Relaxed structures: C2/m AlNbO4(20-1) on P42/mnm TiO2(100)

2 cells of AlNbO4(20-1) on 4 of TiO2(100), with [010] along [01-2]; the film is strained by −0.3% and −1.8% in the plane and +1.2% along its normal. The learned potential PET-MAD placed the film on the substrate, for up to three pairs of terminations. DFT then relaxed up to 6 Å on each side of the interface, with the rest of the substrate held and the rest of the film rigid, and the same atoms of each slab alone.

The interface (16 Al, 16 Nb, 128 O and 32 Ti atoms), relaxed in r2SCAN+rVV10:
192
Lattice="5.9148 4.5875 0 -5.9148 4.5875 0 0 0 56" pbc="T T F"
O -0.002 1.715 7.613
O -2.959 6.302 7.613
O -0.002 6.302 7.613
O 2.956 6.302 7.613
Ti -1.482 2.211 8.588
Ti 1.475 2.211 8.588
Ti -1.482 6.798 8.588
Ti 1.475 6.798 8.588
O -2.955 3.413 9.37
O 0.003 3.413 9.37
O 2.96 3.413 9.37
O 0.003 8 9.37
O -4.435 5.592 9.956
O -1.478 5.592 9.956
O 1.48 5.592 9.956
O 4.437 5.592 9.956
Ti -2.967 4.555 10.83
Ti -0.01 4.555 10.83
Ti 2.948 4.555 10.83
Ti -0.01 9.142 10.83
O -4.437 3.74 11.725
O -1.479 3.74 11.725
O 1.478 3.74 11.725
O 4.436 3.74 11.725
O 0.001 1.45 12.239
O -2.957 6.037 12.239
O 0 6.037 12.239
O 2.958 6.037 12.239
Ti -1.479 2.294 13.143
Ti 1.479 2.294 13.143
Ti -1.479 6.881 13.143
Ti 1.479 6.881 13.143
O -2.957 3.192 14.041
O 0 3.192 14.041
O 2.957 3.192 14.041
O 0 7.779 14.041
O -4.436 5.485 14.539
O -1.479 5.485 14.539
O 1.479 5.485 14.539
O 4.436 5.485 14.539
Ti 0 0 15.437
Ti -2.957 4.588 15.437
Ti 0 4.588 15.437
Ti 2.957 4.588 15.437
O -4.436 3.689 16.335
O -1.479 3.69 16.335
O 1.479 3.689 16.335
O 4.436 3.689 16.335
O 0 1.396 16.833
O -2.957 5.983 16.833
O 0 5.983 16.833
O 2.957 5.983 16.833
Ti -1.479 2.294 17.731
Ti 1.479 2.294 17.731
Ti -1.479 6.881 17.731
Ti 1.479 6.881 17.731
O -2.957 3.192 18.629
O 0 3.192 18.629
O 2.957 3.192 18.629
O 0 7.779 18.629
O -4.436 5.485 19.127
O -1.479 5.485 19.127
O 1.479 5.485 19.127
O 4.436 5.485 19.127
Ti 0 0 20.024
Ti -2.957 4.588 20.024
Ti 0 4.588 20.024
Ti 2.957 4.588 20.024
O -4.435 3.714 20.906
O -1.476 3.711 20.921
O 1.481 3.709 20.905
O 4.433 3.702 20.918
O -0.022 1.407 21.444
O -2.944 5.989 21.441
O -0.005 5.994 21.45
O 2.974 5.998 21.471
Ti 1.438 2.224 22.27
Ti -1.457 6.824 22.273
Ti -1.552 2.373 22.403
Ti 1.558 6.9 22.39
O -2.964 3.29 23.196
O 0.008 3.29 23.179
O 2.941 3.278 23.167
O 0.012 7.892 23.165
O -4.459 5.677 23.753
O -1.437 5.738 23.849
O 1.476 5.666 23.798
O 4.444 5.672 23.873
Ti -0.006 9.138 24.446
Ti 2.922 4.457 24.526
Ti 0.006 4.47 24.574
Ti -2.86 4.94 24.952
O 4.413 3.781 25.501
O -1.457 3.914 25.513
O 1.488 3.95 25.539
O -4.514 4.157 25.634
O -2.931 6.053 26.421
Nb -1.517 7.409 27.476
Nb -4.414 5.018 27.627
O -0.169 8.723 27.666
O -0.593 6.043 28.221
O -3.358 3.879 28.467
O 0.987 1.776 28.668
O 3.313 3.553 28.654
O 2.025 5.883 29.327
O -0.9 3.581 29.365
Al 0.289 5.049 29.519
Al -2.584 2.715 29.585
Al 0.115 2.327 30.232
Al 2.99 4.589 30.23
O -1.57 1.361 30.382
O 1.341 3.739 30.508
O -0.208 5.726 31.131
O 1.044 1.04 31.182
O -3.127 3.378 31.181
O 3.996 3.371 31.189
O -0.475 2.999 32.029
O 2.482 5.324 32.027
Nb -4.024 4.55 32.331
Nb -1.079 6.862 32.322
Nb -2.017 1.95 32.578
Nb 0.941 4.243 32.573
O -2.609 5.78 32.882
O 0.352 8.072 32.887
O -2.898 3.116 33.728
O 1.77 3.148 33.719
O 0.06 5.41 33.728
O 4.728 5.442 33.719
O -4.425 5.069 34.426
O -1.468 7.363 34.426
Al -3.165 6.491 34.61
Al -0.207 8.785 34.61
Al -3.392 3.738 35.395
Al -0.434 6.031 35.395
O -2.128 5.162 35.58
O 0.829 7.455 35.58
O -2.414 2.491 36.289
O 2.258 2.524 36.279
O 0.544 4.784 36.289
O 5.215 4.817 36.279
O -3.954 4.456 37.121
O -0.997 6.75 37.121
Nb -1.584 1.397 37.435
Nb 1.373 3.691 37.435
Nb -2.539 5.692 37.679
Nb 0.418 7.986 37.679
O -0.17 2.633 37.993
O 2.788 4.926 37.993
O 2.49 2.269 38.837
O -1.715 4.595 38.828
O 5.447 4.563 38.837
O 1.243 6.889 38.828
O -1.995 1.928 39.535
O 0.962 4.222 39.535
Al -0.735 3.35 39.719
Al 2.223 5.644 39.719
Al 1.996 2.89 40.504
Al 4.953 5.184 40.504
O 0.302 2.021 40.689
O 3.259 4.314 40.689
O -1.227 3.97 41.388
O -2.941 6.231 41.398
O 1.73 6.264 41.388
O 0.016 8.524 41.398
O -1.52 1.314 42.227
O 1.438 3.608 42.227
Nb -2.108 5.134 42.536
Nb 0.849 7.428 42.536
Nb -0.085 2.519 42.793
Nb 2.873 4.813 42.793
O -3.64 4.06 43.087
O -0.683 6.353 43.087
O 0.753 1.43 43.933
O 3.71 3.724 43.933
O -0.972 3.674 43.955
O 1.985 5.968 43.955
O -2.525 5.673 44.693
O 0.433 7.967 44.693
Al -4.19 4.767 44.89
Al -1.233 7.06 44.89
Al -1.487 4.334 45.559
Al 1.47 6.628 45.559
O -3.2 3.489 45.771
O -0.242 5.783 45.771
O 1.098 0.993 46.474
O 4.056 3.286 46.474
O -0.644 3.245 46.755
O 2.313 5.539 46.755
Nb 0.298 2.032 47.656
Nb 3.256 4.326 47.656
O 1.823 3.119 48.383
O 4.781 5.413 48.383

The strained slab of C2/m AlNbO4(20-1) alone (16 Al, 16 Nb and 64 O atoms), relaxed in r2SCAN+rVV10:
96
Lattice="5.9148 4.5875 0 -5.9148 4.5875 0 0 0 35.84" pbc="T T F"
O -2.98 6.25 7.109
O -0.023 8.544 7.109
Nb -4.412 5.043 7.82
Nb -1.455 7.337 7.82
O -3.473 3.83 8.725
O -0.516 6.124 8.725
O 0.706 1.486 9.013
O 3.663 3.779 9.013
O -0.913 3.579 9.707
O 2.045 5.873 9.707
Al -2.628 2.737 9.918
Al 0.33 5.03 9.918
Al 0.078 2.301 10.593
Al 3.035 4.595 10.593
O -1.588 1.395 10.799
O 1.37 3.689 10.799
O -3.137 3.395 11.525
O -0.18 5.688 11.525
O 1.045 1.055 11.564
O 4.003 3.349 11.563
O -0.471 3.008 12.387
O 2.486 5.302 12.387
Nb -4.023 4.551 12.694
Nb -1.066 6.845 12.694
Nb -2.009 1.938 12.936
Nb 0.949 4.232 12.936
O -2.598 5.768 13.251
O 0.359 8.061 13.251
O -2.889 3.105 14.091
O 1.779 3.137 14.082
O 0.068 5.399 14.091
O 4.737 5.431 14.082
O -4.416 5.058 14.789
O -1.459 7.351 14.789
Al -3.156 6.48 14.973
Al -0.198 8.773 14.973
Al -3.383 3.726 15.758
Al -0.426 6.02 15.758
O -2.119 5.15 15.943
O 0.838 7.444 15.943
O 2.267 2.512 16.642
O 5.224 4.806 16.642
O -2.405 2.479 16.652
O 0.553 4.773 16.652
O -3.945 4.444 17.484
O -0.988 6.738 17.484
Nb -1.575 1.385 17.798
Nb 1.382 3.679 17.798
Nb -2.53 5.681 18.042
Nb 0.427 7.974 18.042
O -0.161 2.621 18.356
O 2.797 4.915 18.356
O 2.498 2.257 19.2
O -1.706 4.583 19.19
O 5.456 4.551 19.2
O 1.252 6.877 19.19
O -1.986 1.917 19.898
O 0.971 4.21 19.898
Al -0.726 3.338 20.082
Al 2.232 5.632 20.082
Al 2.004 2.879 20.867
Al 4.962 5.173 20.867
O 0.311 2.009 21.052
O 3.268 4.303 21.052
O -1.218 3.959 21.75
O -2.932 6.219 21.761
O 1.739 6.252 21.75
O 0.025 8.513 21.761
O -1.511 1.303 22.59
O 1.447 3.596 22.59
Nb -2.099 5.123 22.899
Nb 0.858 7.417 22.899
Nb -0.076 2.508 23.156
Nb 2.882 4.802 23.156
O -3.631 4.048 23.45
O -0.674 6.342 23.45
O 0.762 1.419 24.296
O -0.963 3.663 24.318
O 3.719 3.712 24.296
O 1.994 5.956 24.318
O -2.516 5.661 25.055
O 0.442 7.955 25.055
Al -4.181 4.755 25.253
Al -1.224 7.049 25.253
Al -1.478 4.323 25.922
Al 1.479 6.616 25.922
O -3.191 3.478 26.134
O -0.233 5.772 26.134
O 1.107 0.981 26.837
O 4.064 3.275 26.837
O -0.635 3.233 27.118
O 2.322 5.527 27.118
Nb 0.307 2.021 28.019
Nb 3.265 4.314 28.019
O 1.832 3.107 28.746
O 4.79 5.401 28.746
